Relaxed structures from a DFT study of a free-standing (001) film of 6 cation layers cut from tetragonal (P42/nmc) HfO2; indexed on a 3.6 × 3.6 × 5.2 Å cell, with 2 H2O taken up on each face per 25 Å² cell

They can include metastable forms, forms that only their symmetry keeps from distorting, and reference structures, such as a clean host or a free molecule. Many lattices were held, and may come from another functional. Learned potentials proposed many of the starting structures, and made any amorphous part.

A film (8 H, 12 Hf and 28 O atoms), relaxed in r2SCAN+rVV10:
48
Lattice="5.0421 0 0 0 5.0421 0 0 0 31.9" pbc="T T F"
H 3.71 1.368 7.024
O 2.795 1.212 7.286
H 0.893 3.711 7.31
H 2.365 2.098 7.462
O 1.436 3.399 8.042
O 3.982 4.015 8.364
H 4.998 0.212 8.458
O 0.602 0.965 8.567
Hf 2.471 4.989 9.19
Hf 4.986 2.715 9.553
O 3.224 1.637 10.018
O 1.233 4.051 10.561
O 3.746 3.96 10.952
O 0.759 1.63 11.207
Hf 2.472 2.595 11.858
Hf 0.04 5.013 12.179
O 3.44 1.105 12.807
O 1.339 3.718 13.162
O 3.869 3.754 13.624
O 0.995 1.123 13.713
Hf 2.572 0.092 14.535
Hf 0.137 2.657 14.772
O 3.937 1.197 15.579
O 1.405 3.939 15.729
O 1.404 1.418 16.175
O 3.938 3.718 16.324
Hf 0.136 0.137 17.131
Hf 2.572 2.614 17.368
O 0.996 3.646 18.191
O 3.869 1.235 18.279
O 1.339 1.199 18.741
O 3.441 3.629 19.094
Hf 0.04 2.494 19.724
Hf 2.473 0.076 20.044
O 0.759 4.153 20.696
O 3.746 1.441 20.95
O 1.233 1.532 21.342
O 3.225 4.16 21.884
Hf 4.986 0.197 22.35
Hf 2.472 2.47 22.713
O 0.603 3.49 23.337
H 5 2.736 23.444
O 3.983 1.497 23.538
O 1.437 0.882 23.86
H 2.367 4.623 24.44
H 0.894 1.193 24.593
O 2.797 3.736 24.615
H 3.712 3.893 24.876

A film (8 H, 12 Hf and 28 O atoms), relaxed in r2SCAN+rVV10:
48
Lattice="5.0421 0 0 0 5.0421 0 0 0 32.3" pbc="T T F"
H 4.743 1.093 6.991
O 0.659 1.232 7.043
H 2.635 3.751 7.08
H 1.08 0.346 7.182
O 2.097 4.022 7.831
O 3.005 1.437 8.137
H 3.66 2.195 8.299
O 4.597 3.389 8.593
Hf 1.235 2.364 8.989
Hf 3.461 4.824 9.418
O 0.099 0.895 9.752
O 1.885 3.723 10.409
O 2.393 1.268 10.695
O 4.22 4.119 11.272
Hf 0.844 0.2 11.645
Hf 3.021 2.716 12.081
O 4.685 1.597 12.434
O 1.467 3.808 13.058
O 1.971 1.227 13.328
O 3.803 3.44 13.93
Hf 0.415 2.31 14.296
Hf 2.597 4.829 14.733
O 4.251 0.919 15.095
O 1.04 3.746 15.708
O 1.545 1.285 15.972
O 3.376 4.109 16.585
Hf 5.03 0.201 16.947
Hf 2.17 2.72 17.384
O 3.821 1.586 17.755
O 0.615 3.802 18.347
O 1.117 1.222 18.624
O 2.943 3.436 19.248
Hf 4.604 2.314 19.602
Hf 1.743 4.833 20.034
O 3.402 0.92 20.425
O 0.198 3.765 20.97
O 0.697 1.302 21.276
O 2.488 4.139 21.94
Hf 4.163 0.205 22.281
Hf 1.364 2.659 22.671
O 3.024 1.624 23.117
H 3.963 2.885 23.458
O 4.673 3.59 23.519
O 0.493 1.031 23.879
H 1.53 4.774 24.409
H 4.896 1.26 24.562
O 1.947 3.897 24.64
H 1.346 3.552 25.309

A film (8 H, 12 Hf and 28 O atoms), relaxed in r2SCAN+rVV10:
48
Lattice="5.0421 0 0 0 5.0421 0 0 0 33" pbc="T T F"
H 1.196 1.489 7.02
O 0.601 1.141 7.693
H 2.699 3.779 7.77
H 1.022 0.265 7.92
O 2.059 4.008 8.452
O 2.918 1.45 8.813
H 3.628 2.154 8.872
O 4.571 3.418 9.208
Hf 1.185 2.381 9.661
Hf 3.431 4.833 10.05
O 0.06 0.904 10.397
O 1.857 3.735 11.055
O 2.354 1.27 11.366
O 4.199 4.107 11.9
Hf 0.809 0.203 12.301
Hf 2.992 2.723 12.731
O 4.646 1.591 13.096
O 1.439 3.814 13.708
O 1.936 1.237 13.992
O 3.784 3.464 14.571
Hf 0.383 2.318 14.954
Hf 2.569 4.837 15.389
O 4.212 0.941 15.765
O 1.014 3.755 16.362
O 1.512 1.29 16.636
O 3.356 4.102 17.233
Hf 4.999 0.207 17.609
Hf 2.143 2.726 18.044
O 3.783 1.579 18.428
O 0.589 3.806 19.005
O 1.086 1.23 19.29
O 2.922 3.453 19.902
Hf 4.575 2.321 20.267
Hf 1.717 4.841 20.697
O 3.368 0.938 21.1
O 0.171 3.774 21.631
O 0.668 1.309 21.943
O 2.464 4.14 22.601
Hf 4.136 0.21 22.948
Hf 1.34 2.662 23.337
O 2.997 1.625 23.792
H 3.939 2.888 24.126
O 4.649 3.593 24.183
O 0.466 1.034 24.547
H 1.502 4.778 25.078
H 4.868 1.264 25.228
O 1.925 3.903 25.305
H 1.334 3.554 25.98
